Relaxed point defects in AgZn2AlTe4 (I-4)

Each is one defect in a periodic cell, named by the atoms that it adds and removes. Nearby atoms may have rearranged, and its site needn't be the most stable one. Unless it was free, the lattice is the bulk crystal's, which may come from another functional.

One interstitial H atom (Ag6Al6HTe24Zn12, charge +1), loosely relaxed in r2SCAN:
49
Lattice="3.0915 -9.2745 -6.1982 3.0915 9.2745 -6.1982 9.2745 -3.0915 6.1982" pbc="T T T"
Zn 6.231 -3.069 -9.281
Te 7.724 -4.687 -7.764
Te 4.715 -1.482 -7.778
Te 10.894 -1.47 -7.788
Te 7.721 1.489 -7.78
Te 4.71 4.701 -7.785
Zn 6.192 -6.176 -6.21
Ag 3.134 -3.082 -6.194
Ag 9.32 -3.072 -6.204
Zn 6.223 0.006 -6.211
Ag 3.137 3.102 -6.201
Te 7.665 -7.632 -4.565
Te 4.734 -4.671 -4.611
Te 10.904 -4.649 -4.588
Te 7.694 -1.509 -4.616
Te 13.89 -1.499 -4.605
Te 4.725 1.495 -4.617
Te 10.933 1.514 -4.633
Te 7.708 4.692 -4.623
Te 4.736 7.695 -4.613
Zn 9.42 -0.111 -3.193
Al 6.13 3.171 -3.178
Al 6.199 -9.272 -3.083
Zn 3.129 -6.175 -3.095
Zn 9.333 -6.175 -3.065
Al 6.238 -3.114 -3.106
Al 12.427 -3.085 -3.09
Zn 3.088 0.021 -3.106
Te 7.994 1.778 -1.742
Te 10.824 -7.786 -1.569
Te 7.802 -4.577 -1.577
Te 4.607 -1.63 -1.639
Te 10.842 -1.623 -1.565
Te 1.609 1.604 -1.573
Te 10.814 4.563 -1.583
H 6.903 0.733 -0.877
Zn 9.323 -9.284 -0.003
Ag 6.212 -6.187 -0.004
Zn 3.109 -3.088 -0.007
Zn 9.32 -3.116 -0.011
Ag 0.022 -0.003 0.008
Zn 9.394 3.165 0.143
Ag 5.89 -0.329 0.352
Te 10.79 -4.603 1.59
Te 7.883 -1.623 1.631
Te 10.823 1.568 1.622
Al 9.317 -6.19 3.103
Zn 6.208 -3.088 3.125
Al 9.314 0.017 3.135

One interstitial H atom (Ag6Al6HTe24Zn12, charge -1), loosely relaxed in r2SCAN:
49
Lattice="3.0915 -9.2745 -6.1982 3.0915 9.2745 -6.1982 9.2745 -3.0915 6.1982" pbc="T T T"
Zn 6.209 -3.046 -9.309
Te 7.689 -4.673 -7.785
Te 4.689 -1.459 -7.77
Te 10.833 -1.471 -7.793
Te 7.689 1.503 -7.777
Te 4.652 4.725 -7.816
Zn 6.1 -6.195 -6.296
Ag 9.235 -3.055 -6.172
Zn 6.183 0.036 -6.172
Ag 3.155 -2.993 -6.081
Zn 12.289 -0.024 -6.123
Te 7.598 -7.722 -4.688
Te 4.716 -4.685 -4.602
Te 10.905 -4.635 -4.63
Te 7.629 -1.481 -4.578
Te 13.825 -1.519 -4.588
Te 4.673 1.521 -4.592
Te 10.809 1.538 -4.598
Te 7.621 4.686 -4.639
Te 4.665 7.758 -4.641
Zn 9.856 -6.848 -3.6
Al 6.17 -9.252 -3.108
Zn 3.085 -6.17 -3.11
Al 12.349 -3.081 -3.061
Zn 9.229 0.03 -3.06
Zn 2.94 0.107 -3.075
Al 6.163 3.109 -3.102
Zn 9.231 6.188 -3.136
Al 6.167 -3.098 -3.043
Te 1.429 1.804 -1.759
Te 7.804 -4.603 -1.733
Te 4.478 -1.594 -1.677
Te 10.746 -1.605 -1.569
Te 7.748 1.665 -1.56
Te 10.797 4.633 -1.631
Te 10.79 -7.774 -1.33
Ag 6.214 -6.08 -0.071
Zn 9.139 -3.131 -0.076
Ag 6.098 -0.059 -0.116
Zn 3.054 -3.05 -0.01
Ag 12.373 -0.003 -0.027
Zn 9.344 3.176 -0.018
Te 7.686 -1.622 1.518
Te 10.84 1.674 1.54
Te 10.693 -4.537 1.56
H 7.865 1.354 1.874
Al 8.907 0.359 2.816
Al 9.256 -6.155 3.061
Ag 9.309 -2.969 6.106

One interstitial H atom (Ag6Al6HTe24Zn12, atomic moments summing to 0.7 μB), loosely relaxed in r2SCAN:
49
Lattice="3.0915 -9.2745 -6.1982 3.0915 9.2745 -6.1982 9.2745 -3.0915 6.1982" pbc="T T T"
Zn 6.246 -3.082 -9.267
Zn 6.186 3.077 -9.294
Te 4.699 -1.48 -7.763
Te 10.866 -1.486 -7.779
Te 7.705 1.473 -7.779
Te 4.69 4.702 -7.799
Te 7.71 -4.712 -7.745
Zn 6.115 -6.292 -6.31
Ag 9.309 -3.107 -6.163
Zn 6.204 -0.002 -6.183
Ag 3.144 3.057 -6.206
Ag 3.157 -3.044 -6.098
Zn 12.35 -0.031 -6.145
Te 7.655 -7.705 -4.623
Te 4.731 -4.728 -4.608
Te 10.925 -4.684 -4.583
Te 7.681 -1.514 -4.591
Te 13.881 -1.541 -4.609
Te 4.71 1.481 -4.58
Te 10.858 1.487 -4.579
Te 7.657 4.655 -4.609
Te 4.705 7.705 -4.623
Al 6.193 -9.281 -3.101
Zn 9.344 -6.264 -3.113
Al 6.183 -3.11 -3.108
Al 12.387 -3.093 -3.081
Al 6.178 3.087 -3.084
Al 12.352 3.083 -3.097
Zn 9.249 6.138 -3.072
Zn 9.247 0.004 -3.049
Zn 2.999 0.09 -3.031
Te 1.446 1.756 -1.756
Te 7.765 -4.614 -1.629
Te 4.577 -1.625 -1.62
Te 10.797 -1.61 -1.574
Te 7.765 1.63 -1.558
Te 10.813 4.593 -1.582
Te 10.762 -7.731 -1.407
Zn 9.27 -3.139 -0.074
Ag 0.109 0.071 -0.081
Ag 6.196 -6.186 0.005
Zn 3.102 -3.095 0
Ag 6.159 -0.049 -0.017
Zn 9.348 3.088 0.023
Te 7.738 -1.714 1.549
Te 10.738 -4.57 1.61
Te 10.893 1.64 1.558
H 7.797 1.375 1.689
Al 8.745 0.518 2.613
